Relaxed structures: BaTiO3/BaSn0.75Ti0.25O3 on SrZr0.25Sn0.75O3(001)

Each layer is strained to the substrate's lattice, and an alloy is one ordered cell. In a superlattice, the layers' middles were held while the interfaces relaxed.

Bulk BaTiO3, strained in its (001) plane, started from a⁻a⁻c⁻ tilts (BaTiO3), relaxed in r2SCAN:
{"group": "P4/mmm", "cell": {"a": 4.062, "c": 3.947}, "sites": [["Ba", "1d", 0.5, 0.5, 0.5], ["O", "1b", 0, 0, 0.5], ["O", "2f", 0, 0.5, 0], ["Ti", "1a", 0, 0, 0]]}

Bulk BaSn0.75Ti0.25O3, strained in its (001) plane, started from a⁻a⁻c⁻ tilts (BaSn0.75Ti0.25O3), relaxed in r2SCAN:
{"group": "P4/m", "cell": {"a": 5.745, "c": 8.241}, "sites": [["Ba", "4i", 0, 0.5, 0.2535], ["O", "2g", 0, 0, 0.2511], ["O", "2h", 0.5, 0.5, 0.2572], ["O", "4j", 0.2499, 0.2504, 0], ["O", "4k", 0.2559, 0.744, 0.5], ["Sn", "1a", 0, 0, 0], ["Sn", "1b", 0, 0, 0.5], ["Sn", "1c", 0.5, 0.5, 0], ["Ti", "1d", 0.5, 0.5, 0.5]]}

A superlattice of the two layers (24 Ba, 72 O, 8 Sn and 16 Ti atoms), relaxed in r2SCAN:
120
Lattice="5.745 0 0 0 5.745 0 0 0.0002 48.3211" pbc="T T T"
Sn 5.742 0 0.055
O 1.472 1.476 0.081
O 4.27 1.472 0.08
Ti 2.866 2.872 0.102
O 1.472 4.269 0.081
O 4.27 4.273 0.08
O 0.001 0 2.099
Ba 2.873 0 2.1
Ba 0 2.873 2.1
O 2.873 2.873 2.103
Sn 0 0 4.136
O 1.472 1.472 4.132
O 4.273 1.472 4.132
Ti 2.873 2.872 4.131
O 1.472 4.273 4.132
O 4.273 4.273 4.132
O 2.872 2.873 6.127
O 0 0 6.178
Ba 2.873 0 6.157
Ba 0 2.873 6.157
Sn 0 0 8.241
O 1.435 1.439 8.241
O 4.307 1.435 8.241
Sn 2.872 2.873 8.241
O 1.438 4.31 8.241
O 4.31 4.307 8.241
O 0 0 10.31
Ba 2.872 0 10.329
Ba 0 2.873 10.329
O 2.873 2.873 10.36
Sn 0 0 12.361
O 1.471 1.47 12.361
O 4.275 1.471 12.361
Ti 2.872 2.873 12.361
O 1.47 4.274 12.361
O 4.274 4.275 12.361
O 0 0 14.412
Ba 2.873 0 14.392
Ba 0 2.873 14.392
O 2.872 2.873 14.362
Sn 0 0 16.483
O 1.437 1.437 16.479
O 4.308 1.437 16.479
Sn 2.872 2.873 16.478
O 1.437 4.309 16.479
O 4.309 4.308 16.479
O 0 0.001 18.553
Ba 0 2.873 18.57
O 2.873 2.873 18.595
Ba 2.872 5.744 18.57
O 1.475 1.472 20.594
O 4.271 1.472 20.594
Ti 2.872 2.867 20.587
O 1.471 4.272 20.595
O 4.275 4.271 20.596
Sn 0 5.742 20.609
Ba 5.744 2.845 22.626
O 2.872 2.892 22.617
Ba 2.872 5.709 22.626
O 0 0.031 22.663
O 1.476 1.504 24.609
O 4.269 1.504 24.609
Ti 2.872 2.729 24.59
O 1.401 4.372 24.613
O 4.344 4.372 24.613
Ti 0 5.598 24.634
Ba 2.873 0.002 26.596
Ba 0.001 2.868 26.597
O 2.873 2.868 26.6
O 0 5.742 26.587
Ti 0 0.141 28.585
O 1.396 1.363 28.576
O 4.349 1.363 28.576
Ti 2.872 3.017 28.563
O 1.473 4.24 28.575
O 4.272 4.24 28.575
Ba 2.872 0.026 30.572
O 2.872 2.849 30.563
Ba -0.001 2.899 30.573
O 0 5.721 30.559
Ti 0 0 32.531
O 1.436 1.436 32.531
O 4.309 1.436 32.531
Ti 2.872 2.873 32.531
O 1.436 4.309 32.531
O 4.309 4.309 32.531
O 0 0 34.504
Ba 2.872 0 34.504
Ba 0 2.873 34.504
O 2.872 2.873 34.504
Ti 0 0 36.478
O 1.436 1.436 36.478
O 4.309 1.436 36.478
Ti 2.872 2.873 36.478
O 1.436 4.309 36.478
O 4.309 4.309 36.478
O 0 0 38.452
Ba 2.872 0 38.452
Ba 0 2.873 38.452
O 2.873 2.873 38.452
Ti 0.136 0 40.424
O 1.362 1.397 40.435
O 4.241 1.47 40.437
O 1.362 4.348 40.435
O 4.241 4.276 40.437
Ti 3.014 2.873 40.45
Ba 2.866 0 42.41
O 5.743 0 42.42
Ba 0.002 2.873 42.412
O 2.868 2.873 42.404
Ti 5.598 0 44.364
O 4.37 1.401 44.389
O 1.502 1.476 44.393
Ti 2.729 2.873 44.42
O 1.501 4.27 44.393
O 4.37 4.345 44.389
O 0.031 0.001 46.334
Ba 2.844 0 46.372
O 2.892 2.873 46.378
Ba 5.707 2.873 46.372
